Relaxed structures from a DFT study of these cases:
- tetrakis(dimethylamido)titanium adsorbed on a full inhibitor layer of (dimethylamino)trimethylsilane (bound by SiMe3(NMe2) + H* → SiC3H9* + C2H7N; 3.4 per nm²) on amorphous TiO2 with 4.1 OH per nm²
- the reaction O-[C3H9Si]* + Ti(NMe2)4 → O-Ti(NMe2)3* + [C3H9Si]NMe2 (Ti(NMe2)4 = tetrakis(dimethylamido)titanium) at a full inhibitor layer of (dimethylamino)trimethylsilane (bound by SiMe3(NMe2) + H* → SiC3H9* + C2H7N; 3.4 per nm²) on amorphous TiO2 with 4.1 OH per nm²
- tetrakis(dimethylamido)titanium adsorbed on a full inhibitor layer of (dimethylamino)trimethylsilane (bound by SiMe3(NMe2) + H* → SiC3H9* + C2H7N; 3.4 per nm²), less one molecule per cell, on amorphous TiO2 with 4.1 OH per nm²
- the reaction O-H* + Ti(NMe2)4 → O-Ti(NMe2)3* + HNMe2 (Ti(NMe2)4 = tetrakis(dimethylamido)titanium) at a full inhibitor layer of (dimethylamino)trimethylsilane (bound by SiMe3(NMe2) + H* → SiC3H9* + C2H7N; 3.4 per nm²), less one molecule per cell, on amorphous TiO2 with 4.1 OH per nm²
- the reaction O-[C3H9Si]* + Ti(NMe2)4 → O-Ti(NMe2)3* + [C3H9Si]NMe2 (Ti(NMe2)4 = tetrakis(dimethylamido)titanium) at a full inhibitor layer of (dimethylamino)trimethylsilane (bound by SiMe3(NMe2) + H* → SiC3H9* + C2H7N; 3.4 per nm²), less one molecule per cell, on amorphous TiO2 with 4.1 OH per nm²

They can include metastable forms and reference structures, such as a clean host or a free molecule. Learned potentials proposed many of the starting structures, and made any amorphous part.

A slab (C20H62N4O75Si4Ti37), relaxed in r2SCAN+rVV10 with the first 47 atoms held:
202
Lattice="13 0 0 -6.5 11.2583 0 0 0 32.5" pbc="T T F"
O 7.145 3.862 6
O -3.152 5.491 6.403
O 4.19 3.112 6.476
O 3.922 0.177 6.751
Ti 8.773 4.061 6.781
O -2.293 8.465 6.923
O 9.6 2.466 7.042
Ti 5.65 3.967 7.07
Ti -2.344 6.75 7.476
Ti 3.905 1.723 7.724
O 5.365 5.664 7.66
Ti -2.189 10.043 7.885
O -0.652 6.258 7.987
Ti 9.406 1.253 8.396
O 8.118 4.448 8.43
O 4.618 8.38 8.356
O 4.009 11.092 8.418
O 5.609 2.754 8.466
O 7.615 0.843 8.588
O 2.293 1.978 8.579
O -0.467 9.516 8.633
O -3.709 9.711 8.83
Ti 5.281 6.845 9.042
O 4.681 0.531 9.054
O -3.212 6.684 9.059
O 7.301 7.459 9.077
O 1.489 4.777 9.332
O 6.505 10.214 9.358
Ti 4.756 9.804 9.48
Ti 6.247 1.338 9.596
Ti 8.244 5.801 9.605
Ti 0.101 5.889 9.558
Ti -5.105 9.102 9.731
O 9.809 2.031 9.945
O 3.756 6.204 9.909
Ti 1.299 1.832 10.098
Ti 0.307 9.35 10.187
O 2.165 9.78 10.227
O -0.526 1.768 10.281
O 6.402 5.481 10.282
O 0.693 7.411 10.531
Ti 2.87 4.807 10.566
O -1.097 5.112 10.661
O 4.293 3.589 10.766
O 5.373 8.192 10.752
O -0.17 11.157 10.923
O 1.778 0.325 10.963
O 6.782 2.577 11.085
Ti 10.977 1.41 11.2
O 8.899 5.043 11.153
O 1.812 3.074 11.342
O -1.377 8.973 11.255
O 4.431 10.687 11.286
Ti 5.808 4.251 11.447
O -4.352 8.803 11.431
Ti -2.456 4.95 11.834
Ti 2.683 10.113 11.957
O 8.859 0.716 12.08
O 10.732 3.067 12.107
O 1.915 5.512 12.087
Ti 1.484 7.284 12.305
Ti 5.076 7.479 12.342
Ti -2.782 8.591 12.334
O 4.629 5.574 12.401
O 3.109 8.078 12.363
O 0.932 9.367 12.441
O -2.438 6.762 12.542
Ti -0.704 10.487 12.643
Ti 2.131 0.029 12.709
Ti 7.564 1.83 12.656
O -2.671 10.665 12.725
O 6.796 6.954 12.946
O 11.833 1.176 13.111
Ti 1.791 3.328 13.196
O 6.273 3.931 13.344
O 6.394 0.715 13.503
O -5.66 10.287 13.539
O 2.054 1.582 13.603
O 5.393 8.866 13.555
O -2.266 4.735 13.794
O 8.494 2.764 13.897
Ti -1.538 2.983 13.892
O 0.183 3.637 13.935
O 0.484 6.927 13.902
O -1.247 9.125 13.906
O 3.448 10.419 13.918
Ti 5.37 10.756 13.88
H 0.203 6.004 14.008
Ti 7.296 8.319 14.005
O -3.802 8.153 14.062
O 3.186 3.965 14.172
Ti 4.716 4.881 14.183
Ti -2.984 6.423 14.423
Ti 7.579 3.992 14.95
O 4.422 6.473 14.926
O 8.473 5.539 14.995
Ti -0.494 8.314 15.289
O 1.258 8.944 15.423
O 10.85 2.462 15.501
O -1.679 6.832 15.546
Ti 2.719 9.951 15.564
O 5.714 11.087 15.59
H 4.431 1.45 15.662
O 6.82 8.032 15.704
O 5.764 4.189 15.768
H -4.074 11.033 15.844
H 0.895 2.373 16.157
Ti 5.101 7.586 16.269
O 8.905 0.297 16.383
H 6.013 1.161 16.387
O 8.13 3.154 16.492
H 2.674 3.804 16.539
O 3.907 8.991 16.484
C 5.018 1.572 16.578
Ti 9.49 1.985 16.616
H -4.623 9.536 16.614
C -4.612 10.622 16.701
O -1.038 9.199 16.799
Si 0.206 0.134 16.896
C 0.47 1.962 17.075
Si 5.076 3.365 17.069
H 4.546 0.956 17.348
H -0.441 2.511 17.303
C 3.365 4.052 17.341
H 3.422 5.139 17.433
H -4.025 10.884 17.586
O 5.191 6.797 17.769
H 1.194 2.131 17.877
H 0.675 7.094 18.172
O 10.153 2.111 18.303
H 2.957 3.65 18.273
H -2.706 5.127 18.425
Si -0.698 9.163 18.397
H 5.822 9.622 18.413
H 1.563 10.28 18.397
C 5.822 10.714 18.397
H 4.786 11.061 18.405
H 6.758 0.171 18.602
H -0.98 6.725 18.641
H 6.998 3.142 18.653
C 6.026 3.632 18.656
H 6.164 4.705 18.811
C -0.151 7.417 18.813
H 2.614 8.225 18.852
H 7.623 8.306 18.858
C 0.595 10.426 18.876
H -3.088 8.991 19.019
H 8.709 4.81 19.119
H 4.557 6.987 19.115
C 9.781 4.751 19.316
H -2.483 10.619 19.335
H 6.306 11.073 19.31
H 2.437 5.918 19.434
H 6.954 6.8 19.441
C -2.232 9.556 19.388
H 5.434 3.235 19.489
H -0.255 3.572 19.508
H 3.871 9.238 19.55
Si 10.329 3.003 19.667
C 7.564 7.659 19.742
C 3.216 8.39 19.748
H 0.17 7.31 19.853
N 4.018 7.187 20.039
H 8.573 7.304 19.982
H 0.744 10.41 19.961
H -2.977 5.422 20.146
C -0.884 3.026 20.215
H -0.481 2.014 20.308
H 3.733 5.123 20.34
C 3.136 6.03 20.266
H -2.08 9.303 20.442
H -5.078 10.196 20.482
H 2.555 8.619 20.586
H 8.254 2.104 20.691
N 6.971 8.36 20.87
C 9.3 2.185 20.999
H 9.668 1.169 21.173
H -0.798 3.516 21.19
H 2.556 6.166 21.183
C -5.27 9.506 21.311
H 7.097 4.147 21.435
H 7.975 5.679 21.528
Ti 5.469 7.482 21.539
H 4.723 10.091 21.535
H -4.293 9.194 21.702
H 9.339 2.725 21.948
C 7.23 5.061 22.026
H 7.196 10.038 22.1
N 5.981 5.778 22.162
H 4.763 4.06 22.338
C 4.419 9.884 22.566
H 3.347 10.109 22.646
C 4.978 5.001 22.863
N 4.708 8.508 22.933
H 7.623 4.772 23.01
H 4.038 5.554 22.951
H 4.96 10.588 23.214
H 5.313 4.749 23.878
C 4.389 8.223 24.311
H 3.318 8.36 24.514
H 4.659 7.198 24.565
H 4.937 8.893 24.987

A slab (C20H62N4O75Si4Ti37), relaxed in r2SCAN+rVV10 with the first 47 atoms held:
202
Lattice="13 0 0 -6.5 11.2583 0 0 0 32.5" pbc="T T F"
O 7.145 3.862 6
O -3.152 5.491 6.403
O 4.19 3.112 6.476
O 3.922 0.177 6.751
Ti 8.773 4.061 6.781
O -2.293 8.465 6.923
O 9.6 2.466 7.042
Ti 5.65 3.967 7.07
Ti -2.344 6.75 7.476
Ti 3.905 1.723 7.724
O 5.365 5.664 7.66
Ti -2.189 10.043 7.885
O -0.652 6.258 7.987
Ti 9.406 1.253 8.396
O 8.118 4.448 8.43
O 4.618 8.38 8.356
O 4.009 11.092 8.418
O 5.609 2.754 8.466
O 7.615 0.843 8.588
O 2.293 1.978 8.579
O -0.467 9.516 8.633
O -3.709 9.711 8.83
Ti 5.281 6.845 9.042
O 4.681 0.531 9.054
O -3.212 6.684 9.059
O 7.301 7.459 9.077
O 1.489 4.777 9.332
O 6.505 10.214 9.358
Ti 4.756 9.804 9.48
Ti 6.247 1.338 9.596
Ti 8.244 5.801 9.605
Ti 0.101 5.889 9.558
Ti -5.105 9.102 9.731
O 9.809 2.031 9.945
O 3.756 6.204 9.909
Ti 1.299 1.832 10.098
Ti 0.307 9.35 10.187
O 2.165 9.78 10.227
O -0.526 1.768 10.281
O 6.402 5.481 10.282
O 0.693 7.411 10.531
Ti 2.87 4.807 10.566
O -1.097 5.112 10.661
O 4.293 3.589 10.766
O 5.373 8.192 10.752
O -0.17 11.157 10.923
O 1.778 0.325 10.963
O 6.785 2.581 11.077
Ti 10.976 1.415 11.205
O 8.904 5.045 11.152
O 1.81 3.073 11.344
O -1.373 8.969 11.264
O 4.437 10.683 11.291
Ti 5.809 4.247 11.446
O -4.344 8.802 11.429
Ti -2.453 4.947 11.839
Ti 2.682 10.121 11.955
O 8.868 0.722 12.068
O 10.736 3.069 12.113
O 1.92 5.514 12.086
Ti 1.482 7.285 12.307
Ti 5.063 7.476 12.332
Ti -2.777 8.591 12.34
O 4.64 5.573 12.424
O 3.109 8.072 12.36
O 0.933 9.36 12.435
Ti 7.572 1.838 12.65
O -2.435 6.761 12.55
Ti 2.131 0.017 12.703
Ti -0.696 10.479 12.654
O -2.669 10.664 12.723
O 6.807 6.957 12.922
O 11.825 1.181 13.115
Ti 1.785 3.317 13.197
O 6.269 3.902 13.341
O 6.416 0.71 13.494
O -5.678 10.266 13.499
O 2.039 1.57 13.597
O 5.379 8.841 13.561
O -2.27 4.73 13.802
O 8.508 2.77 13.882
Ti -1.542 2.978 13.916
O 0.182 3.633 13.942
O 0.487 6.917 13.91
O -1.247 9.14 13.934
O 3.446 10.422 13.907
Ti 5.366 10.75 13.86
H 0.19 5.998 14.004
Ti 7.292 8.31 13.975
O -3.818 8.152 14.063
O 3.206 3.942 14.154
Ti 4.739 4.841 14.192
Ti -2.987 6.416 14.425
Ti 7.598 3.968 14.974
O 8.455 5.539 14.986
O 4.451 6.43 14.988
H 4.256 1.558 15.202
Ti -0.466 8.302 15.3
O 1.287 8.969 15.341
O 10.88 2.469 15.54
O -1.687 6.836 15.539
Ti 2.734 9.962 15.558
O 5.716 11.076 15.562
O 6.791 8.016 15.699
H -4.077 11.186 15.704
O 5.777 4.136 15.78
H 5.777 1.071 15.96
C 4.795 1.513 16.153
H 0.898 2.369 16.318
Ti 5.121 7.571 16.263
H -4.511 9.569 16.286
O 8.932 0.308 16.374
O 3.942 8.946 16.426
O 8.191 3.158 16.498
H 2.671 4.079 16.511
C -4.557 10.632 16.512
Ti 9.54 1.978 16.688
H 4.258 0.825 16.807
Si 0.246 0.048 16.864
Si 4.98 3.182 16.942
O -0.902 9.114 16.864
C 0.466 1.865 17.185
C 3.373 4.036 17.342
H -0.458 2.375 17.448
H 8.144 6.205 17.431
H -3.949 10.799 17.406
H 3.579 5.053 17.683
O 5.29 6.814 17.868
H 1.171 1.977 18.015
H 2.884 3.507 18.164
H -4.86 8.455 18.204
H 5.862 9.418 18.261
C 5.941 10.502 18.335
O 10.122 2.051 18.395
H 6.867 2.49 18.427
H 1.913 9.055 18.364
C 5.894 2.964 18.546
H 7.624 4.876 18.467
C 8.149 5.827 18.461
H 6.107 6.848 18.478
Si -0.577 9.177 18.478
H 1.373 10.736 18.45
H 4.934 10.901 18.475
H 9.197 5.644 18.737
H -0.03 6.782 18.803
H -1.767 7.046 18.84
C 1.175 9.726 18.815
H 4.882 0.121 18.894
H -1.716 4.748 18.887
H 6.012 3.885 19.118
H 5.27 2.298 19.154
C -0.81 7.459 19.162
C 8.214 8.074 19.23
H -2.791 10.086 19.171
H 6.521 10.722 19.235
C -1.747 10.376 19.302
N 7.528 6.79 19.362
H -0.378 3.765 19.46
H -3.718 7.969 19.463
C -1.391 4.096 19.699
Si 10.468 2.638 19.9
H 7.789 8.818 19.906
H 1.352 9.717 19.895
H 4.058 5.727 19.953
H 4.135 7.788 20.089
H 8.336 3.897 20.312
H 3.961 4.017 20.344
H -0.782 7.443 20.255
H 4.391 9.493 20.408
H -1.545 10.425 20.376
H 12.308 1.094 20.532
H -1.337 4.7 20.608
H 8.217 2.212 20.814
C 8.884 3.078 20.777
C 4.188 5.006 20.761
C 11.325 1.343 20.93
C 4.39 8.5 20.875
H 10.742 0.423 21
H -3.227 6.386 21.068
Ti 6.655 6.589 21.113
N 5.542 5.041 21.282
H 3.444 5.214 21.544
N 5.683 8.203 21.459
H 5.691 2.972 21.646
H 3.588 8.487 21.629
H 9.103 3.369 21.809
H 6.216 10.212 21.818
H 11.464 1.725 21.946
C -3.468 6.444 22.13
C 5.781 3.929 22.179
N 8.105 6.467 22.323
C 6.121 9.255 22.35
H -2.986 7.343 22.544
H 6.784 3.98 22.601
H -3.013 5.573 22.626
H 7.092 9.016 22.787
H 5.052 3.916 23.003
H 5.405 9.418 23.171
C 7.704 6.435 23.713
H 6.612 6.473 23.802
H 8.045 5.516 24.212
H 8.11 7.29 24.274

A slab (C20H62N4O75Si4Ti37), relaxed in r2SCAN+rVV10 with the first 47 atoms held:
202
Lattice="13 0 0 -6.5 11.2583 0 0 0 32.5" pbc="T T F"
O 7.145 3.862 6
O -3.152 5.491 6.403
O 4.19 3.112 6.476
O 3.922 0.177 6.751
Ti 8.773 4.061 6.781
O -2.293 8.465 6.923
O 9.6 2.466 7.042
Ti 5.65 3.967 7.07
Ti -2.344 6.75 7.476
Ti 3.905 1.723 7.724
O 5.365 5.664 7.66
Ti -2.189 10.043 7.885
O -0.652 6.258 7.987
Ti 9.406 1.253 8.396
O 8.118 4.448 8.43
O 4.618 8.38 8.356
O 4.009 11.092 8.418
O 5.609 2.754 8.466
O 7.615 0.843 8.588
O 2.293 1.978 8.579
O -0.467 9.516 8.633
O -3.709 9.711 8.83
Ti 5.281 6.845 9.042
O 4.681 0.531 9.054
O -3.212 6.684 9.059
O 7.301 7.459 9.077
O 1.489 4.777 9.332
O 6.505 10.214 9.358
Ti 4.756 9.804 9.48
Ti 6.247 1.338 9.596
Ti 8.244 5.801 9.605
Ti 0.101 5.889 9.558
Ti -5.105 9.102 9.731
O 9.809 2.031 9.945
O 3.756 6.204 9.909
Ti 1.299 1.832 10.098
Ti 0.307 9.35 10.187
O 2.165 9.78 10.227
O -0.526 1.768 10.281
O 6.402 5.481 10.282
O 0.693 7.411 10.531
Ti 2.87 4.807 10.566
O -1.097 5.112 10.661
O 4.293 3.589 10.766
O 5.373 8.192 10.752
O -0.17 11.157 10.923
O 1.778 0.325 10.963
O 6.783 2.579 11.08
Ti 10.978 1.412 11.202
O 8.901 5.039 11.151
O 1.812 3.073 11.344
O -1.378 8.97 11.254
O 4.433 10.685 11.283
Ti 5.807 4.249 11.445
O -4.346 8.812 11.428
Ti -2.456 4.946 11.835
Ti 2.686 10.119 11.952
O 8.863 0.719 12.073
O 10.742 3.065 12.108
O 1.924 5.517 12.087
Ti 1.487 7.287 12.305
Ti 5.069 7.482 12.34
Ti -2.778 8.593 12.335
O 4.638 5.576 12.414
O 3.112 8.081 12.361
O 0.931 9.363 12.433
O -2.446 6.763 12.539
Ti 2.128 0.01 12.704
Ti 7.565 1.832 12.651
Ti -0.699 10.484 12.651
O -2.667 10.672 12.718
O 6.799 6.957 12.946
O 11.842 1.174 13.119
Ti 1.792 3.309 13.198
O 6.262 3.912 13.341
O 6.405 0.711 13.505
O -5.665 10.261 13.53
O 2.035 1.563 13.598
O 5.383 8.852 13.574
O -2.27 4.731 13.794
O 8.503 2.781 13.868
Ti -1.533 2.981 13.902
O 0.189 3.638 13.937
O 0.497 6.918 13.908
O -1.261 9.131 13.914
O 3.46 10.436 13.905
Ti 5.389 10.756 13.89
H 0.212 5.996 14.011
Ti 7.283 8.3 14.022
O -3.823 8.153 14.065
O 3.211 3.931 14.161
Ti 4.726 4.851 14.186
Ti -2.986 6.422 14.418
O 4.388 6.465 14.93
Ti 7.599 3.994 14.95
O 8.465 5.556 14.99
Ti -0.476 8.303 15.279
O 1.274 8.99 15.328
O 10.871 2.465 15.515
O -1.677 6.831 15.527
Ti 2.72 9.982 15.536
O 5.74 11.066 15.598
O 6.755 7.99 15.728
H 4.61 1.389 15.769
O 5.787 4.207 15.766
H -4.032 11.124 15.769
H 0.81 2.383 16.228
Ti 5.043 7.567 16.238
O 8.912 0.318 16.358
O 3.915 8.969 16.438
H -4.509 9.555 16.447
H 6.199 1.177 16.509
O 8.167 3.172 16.481
Ti 9.521 1.993 16.65
H 2.757 3.531 16.578
C -4.535 10.633 16.605
C 5.193 1.568 16.679
O -0.931 9.124 16.838
Si 0.264 0.076 16.902
C 0.457 1.906 17.145
Si 5.173 3.377 17.116
C 3.412 3.934 17.349
H 3.327 5.021 17.344
H -0.467 2.395 17.448
H 4.737 0.97 17.474
H -3.93 10.844 17.494
H 1.429 7.205 17.664
O 5.084 6.729 17.799
H 1.211 2.078 17.918
H -0.144 6.433 17.921
O 10.15 2.078 18.337
H 3.048 3.577 18.317
C 0.54 7.197 18.304
Si -0.325 8.859 18.349
H 5.86 9.48 18.306
H 1.76 10.28 18.352
C 5.962 10.561 18.397
H 7.108 7.502 18.454
C 6.173 3.752 18.646
H 6.521 4.787 18.635
H 4.967 10.984 18.555
H 7.038 3.095 18.73
H 0.319 11.21 18.73
H 4.895 6.885 18.781
H -4.668 8.711 18.883
C 0.808 10.244 18.881
H -2.345 5.03 18.977
H 8.712 6.987 18.972
H 3.112 8.276 18.973
C 7.92 7.727 19.141
H 8.951 4.744 19.341
H 0.859 6.883 19.3
H 6.566 10.757 19.289
H -2.363 7.919 19.377
H 5.546 3.619 19.533
H 2.937 5.775 19.475
H -2.343 9.678 19.524
C -1.724 8.779 19.571
C 9.97 4.567 19.693
Si 10.314 2.742 19.838
H -0.217 3.005 19.838
H 1.025 10.145 19.949
C 3.487 8.334 20.001
H 4.085 9.243 20.084
N 4.284 7.157 20.342
C 3.441 5.971 20.428
H -0.679 1.42 20.463
C -0.946 2.478 20.457
N 7.453 7.69 20.506
H 8.077 2.027 20.648
H -1.339 8.69 20.591
H -2.905 5.077 20.652
H 4.042 5.1 20.686
H 2.618 8.429 20.668
H 9.309 0.819 21.015
C 9.108 1.894 20.981
H 2.659 6.094 21.192
H 7.669 5.04 21.432
H -3.715 7.124 21.406
H -4.021 8.871 21.392
H -0.853 2.854 21.48
Ti 5.862 7.434 21.476
C -4.5 7.888 21.492
H 9.185 2.283 22
H 6.568 3.811 22.064
H -5.866 10.161 22.187
C 7.027 4.789 22.276
H 5.632 11.067 22.415
N 6.019 5.806 22.476
H 8.091 7.823 22.511
N 5.444 8.972 22.55
C 6.201 10.186 22.75
H 3.588 9.905 22.922
H 3.561 8.142 22.993
H 7.658 4.659 23.17
C 4.168 9.022 23.229
H 4.612 4.528 23.395
C 5.143 5.475 23.577
H 4.391 6.251 23.732
H 6.446 10.346 23.811
H 4.282 9.067 24.322
H 5.699 5.359 24.52

A slab (C12H38O75Si4Ti36), relaxed in r2SCAN+rVV10 with the first 47 atoms held:
165
Lattice="13 0 0 -6.5 11.2583 0 0 0 30" pbc="T T F"
O 7.145 3.862 6
O -3.152 5.491 6.403
O 4.19 3.112 6.476
O 3.922 0.177 6.751
Ti 8.773 4.061 6.781
O -2.293 8.465 6.923
O 9.6 2.466 7.042
Ti 5.65 3.967 7.07
Ti -2.344 6.75 7.475
Ti 3.905 1.723 7.724
O 5.365 5.664 7.66
Ti -2.189 10.043 7.885
O -0.652 6.258 7.987
Ti 9.406 1.253 8.396
O 8.118 4.448 8.43
O 4.618 8.38 8.356
O 4.009 11.092 8.418
O 5.609 2.754 8.466
O 7.615 0.843 8.588
O 2.293 1.978 8.579
O -0.467 9.516 8.633
O -3.709 9.711 8.83
Ti 5.281 6.845 9.042
O 4.681 0.531 9.054
O -3.212 6.684 9.059
O 7.301 7.459 9.077
O 1.489 4.777 9.332
O 6.505 10.214 9.357
Ti 4.756 9.804 9.48
Ti 6.247 1.338 9.596
Ti 8.244 5.801 9.605
Ti 0.101 5.889 9.558
Ti -5.105 9.102 9.731
O 9.809 2.031 9.945
O 3.756 6.204 9.909
Ti 1.299 1.832 10.098
Ti 0.307 9.35 10.187
O 2.165 9.78 10.227
O -0.526 1.768 10.281
O 6.402 5.481 10.282
O 0.693 7.411 10.531
Ti 2.87 4.807 10.566
O -1.097 5.112 10.661
O 4.293 3.589 10.766
O 5.373 8.192 10.752
O -0.17 11.157 10.923
O 1.778 0.325 10.963
O 6.781 2.581 11.079
Ti 10.978 1.407 11.201
O 8.902 5.04 11.151
O -1.378 8.967 11.246
O 1.811 3.074 11.344
O 4.433 10.68 11.285
Ti 5.804 4.251 11.447
O -4.35 8.802 11.432
Ti -2.455 4.943 11.835
Ti 2.686 10.11 11.955
O 8.871 0.711 12.074
O 10.743 3.062 12.107
O 1.919 5.514 12.086
Ti 1.484 7.286 12.305
Ti 5.068 7.483 12.337
Ti -2.771 8.586 12.331
O 4.63 5.581 12.414
O 3.112 8.079 12.364
O 0.933 9.36 12.433
O -2.439 6.756 12.543
Ti 7.566 1.821 12.639
Ti 2.139 0.028 12.705
Ti -0.7 10.485 12.65
O -2.664 10.668 12.717
O 6.806 6.959 12.925
O 11.835 1.171 13.117
Ti 1.786 3.325 13.199
O 6.238 3.916 13.349
O 6.405 0.706 13.508
O -5.661 10.28 13.52
O 2.056 1.581 13.598
O 5.39 8.861 13.554
O 8.489 2.799 13.833
O -2.269 4.726 13.795
Ti -1.545 2.973 13.903
O 0.181 3.629 13.939
O 0.504 6.921 13.911
O -1.254 9.118 13.897
O 3.449 10.427 13.935
Ti 5.38 10.756 13.892
H 0.214 6.001 14.015
Ti 7.307 8.32 13.968
O -3.809 8.147 14.062
O 3.188 3.965 14.178
Ti 4.717 4.864 14.189
Ti -2.983 6.412 14.425
Ti 7.578 3.985 14.946
O 4.434 6.49 14.94
O 8.47 5.532 14.999
Ti -0.485 8.312 15.284
O 1.274 8.985 15.379
O 10.837 2.438 15.501
O -1.669 6.822 15.528
H 4.413 1.533 15.61
Ti 2.736 9.955 15.575
O 5.739 11.052 15.599
O 6.797 8.017 15.683
O 5.767 4.23 15.776
H -4.022 11.084 15.766
H 0.843 2.362 16.201
Ti 5.122 7.581 16.233
H 5.951 1.168 16.402
O 8.122 3.103 16.447
O 8.951 0.256 16.459
O 3.952 8.922 16.456
H -4.518 9.534 16.476
C 4.966 1.619 16.55
H 2.658 3.821 16.61
C -4.537 10.615 16.606
Ti 9.506 1.972 16.666
O -1.019 9.159 16.789
Si 0.269 0.071 16.898
C 0.471 1.903 17.119
Si 5.075 3.396 17.087
H 4.438 1.015 17.292
H -0.452 2.405 17.402
C 3.372 4.099 17.384
H 3.392 5.187 17.456
H -3.941 10.842 17.496
O 5.279 6.763 17.847
H 1.213 2.08 17.902
H -0.05 6.571 18.11
H 1.376 7.618 18.074
O 10.125 2.189 18.337
H 2.996 3.716 18.337
H -2.483 5.249 18.383
Si -0.697 8.958 18.396
H 6.03 9.472 18.384
C 5.991 10.563 18.408
H 1.086 10.686 18.493
H 4.949 10.872 18.522
H 6.98 2.989 18.621
C 6.083 3.605 18.636
H 4.765 6.98 18.63
C 0.411 7.454 18.563
H 6.375 4.648 18.767
H 8.831 4.973 18.813
H -2.883 7.886 18.816
H 6.033 0.096 18.989
C 0.173 10.471 19.054
C 9.856 4.901 19.182
C -2.306 8.681 19.293
H -2.92 9.584 19.292
H 6.539 10.891 19.296
H 5.476 3.312 19.498
H -0.272 3.557 19.593
H 0.609 7.216 19.612
Si 10.277 3.157 19.677
H -3.041 5.593 20.022
H 0.444 10.333 20.105
C -0.96 3.057 20.278
H -2.134 8.396 20.335
H -0.637 2.018 20.38
H 8.082 2.558 20.661
C 9.123 2.505 20.986
H 9.348 1.461 21.217
H -0.863 3.535 21.257
H 9.213 3.078 21.912

A slab (C12H38O75Si4Ti36), relaxed in r2SCAN+rVV10 with the first 47 atoms held:
165
Lattice="13 0 0 -6.5 11.2583 0 0 0 30" pbc="T T F"
O 7.145 3.862 6
O -3.152 5.491 6.403
O 4.19 3.112 6.476
O 3.922 0.177 6.751
Ti 8.773 4.061 6.781
O -2.293 8.465 6.923
O 9.6 2.466 7.042
Ti 5.65 3.967 7.07
Ti -2.344 6.75 7.475
Ti 3.905 1.723 7.724
O 5.365 5.664 7.66
Ti -2.189 10.043 7.885
O -0.652 6.258 7.987
Ti 9.406 1.253 8.396
O 8.118 4.448 8.43
O 4.618 8.38 8.356
O 4.009 11.092 8.418
O 5.609 2.754 8.466
O 7.615 0.843 8.588
O 2.293 1.978 8.579
O -0.467 9.516 8.633
O -3.709 9.711 8.83
Ti 5.281 6.845 9.042
O 4.681 0.531 9.054
O -3.212 6.684 9.059
O 7.301 7.459 9.077
O 1.489 4.777 9.332
O 6.505 10.214 9.357
Ti 4.756 9.804 9.48
Ti 6.247 1.338 9.596
Ti 8.244 5.801 9.605
Ti 0.101 5.889 9.558
Ti -5.105 9.102 9.731
O 9.809 2.031 9.945
O 3.756 6.204 9.909
Ti 1.299 1.832 10.098
Ti 0.307 9.35 10.187
O 2.165 9.78 10.227
O -0.526 1.768 10.281
O 6.402 5.481 10.282
O 0.693 7.411 10.531
Ti 2.87 4.807 10.566
O -1.097 5.112 10.661
O 4.293 3.589 10.766
O 5.373 8.192 10.752
O -0.17 11.157 10.923
O 1.778 0.325 10.963
O 6.781 2.581 11.081
Ti 10.978 1.406 11.201
O 8.902 5.04 11.151
O -1.379 8.964 11.244
O 1.808 3.076 11.344
O 4.431 10.68 11.285
Ti 5.803 4.252 11.446
O -4.35 8.8 11.435
Ti -2.456 4.943 11.835
Ti 2.688 10.109 11.956
O 8.877 0.71 12.078
O 10.748 3.06 12.105
O 1.914 5.515 12.085
Ti 1.483 7.288 12.307
Ti 5.062 7.484 12.334
Ti -2.767 8.585 12.332
O 4.624 5.581 12.4
O 3.11 8.082 12.363
O 0.932 9.36 12.431
O -2.435 6.755 12.545
Ti 7.57 1.819 12.636
Ti 2.142 0.033 12.705
Ti -0.697 10.486 12.652
O -2.662 10.669 12.715
O 6.805 6.961 12.914
O 11.837 1.169 13.123
Ti 1.779 3.328 13.198
O 6.223 3.921 13.354
O 6.409 0.706 13.509
O 5.394 8.874 13.534
O -5.651 10.284 13.521
O 2.059 1.587 13.599
O 8.479 2.816 13.821
O -2.281 4.721 13.794
Ti -1.545 2.97 13.901
O 0.175 3.632 13.943
O 0.522 6.931 13.926
Ti 7.312 8.325 13.947
O -1.256 9.113 13.892
Ti 5.377 10.755 13.906
H 0.233 6.011 14.038
O 3.45 10.438 13.959
O -3.811 8.14 14.064
O 3.178 3.976 14.173
Ti 4.708 4.875 14.178
Ti -2.985 6.406 14.427
O 4.43 6.511 14.902
Ti 7.561 3.983 14.95
O 8.467 5.523 15.021
Ti -0.482 8.318 15.286
H 4.274 1.652 15.435
O 1.255 9.035 15.386
O 10.825 2.434 15.496
O -1.667 6.814 15.519
Ti 2.74 9.973 15.61
O 5.76 11.016 15.613
O 6.786 8.01 15.659
O 5.744 4.254 15.786
H -4.046 10.674 15.864
H 1.243 2.126 16.179
Ti 5.124 7.578 16.215
H 5.757 1.171 16.269
C 4.788 1.661 16.401
O 8.102 3.083 16.437
O 9.001 0.262 16.543
O 3.936 8.911 16.465
H 2.588 4.109 16.563
Ti 9.519 1.994 16.694
O -1.051 9.142 16.787
H -4.641 9.317 16.829
C -4.587 10.403 16.773
Si 0.268 0.006 16.937
C 0.626 1.824 17.029
H -0.274 2.434 17.032
Si 4.961 3.399 17.038
H 4.201 1.044 17.085
C 3.305 4.186 17.379
H -3.971 10.749 17.611
H -1.503 5.102 17.732
H 3.427 5.234 17.655
O 5.349 6.742 17.809
H 1.195 2.038 17.939
H 6.154 6.255 18.014
H 0.662 6.978 18.1
H 2.876 3.675 18.247
O 10.176 2.354 18.324
H 1.676 8.417 18.254
H -0.144 4.196 18.403
Si -0.735 9.022 18.405
H 7.003 3.388 18.472
H 5.719 9.583 18.451
C 5.869 10.664 18.451
H 0.405 11.212 18.513
C 5.931 3.481 18.626
C -1.1 4.659 18.648
C 0.77 7.932 18.626
H 4.892 11.139 18.557
H -2.508 7.333 18.725
H 5.223 0.099 19.036
C -0.389 10.724 19.083
H 5.722 4.4 19.178
H 8.757 4.975 19.239
C -2.232 8.266 19.223
H -3.091 8.938 19.166
H 5.618 2.648 19.264
H -0.9 5.479 19.345
H 6.459 10.913 19.339
Si 10.702 3.467 19.437
H 0.935 7.696 19.682
C 9.23 4.427 20.059
H -0.072 10.669 20.128
H -2.047 8.045 20.278
H -0.62 1.956 20.435
H 8.474 3.781 20.51
C 11.526 2.523 20.814
H 9.54 5.161 20.808
H 10.836 1.815 21.277
H -1.109 3.198 21.592
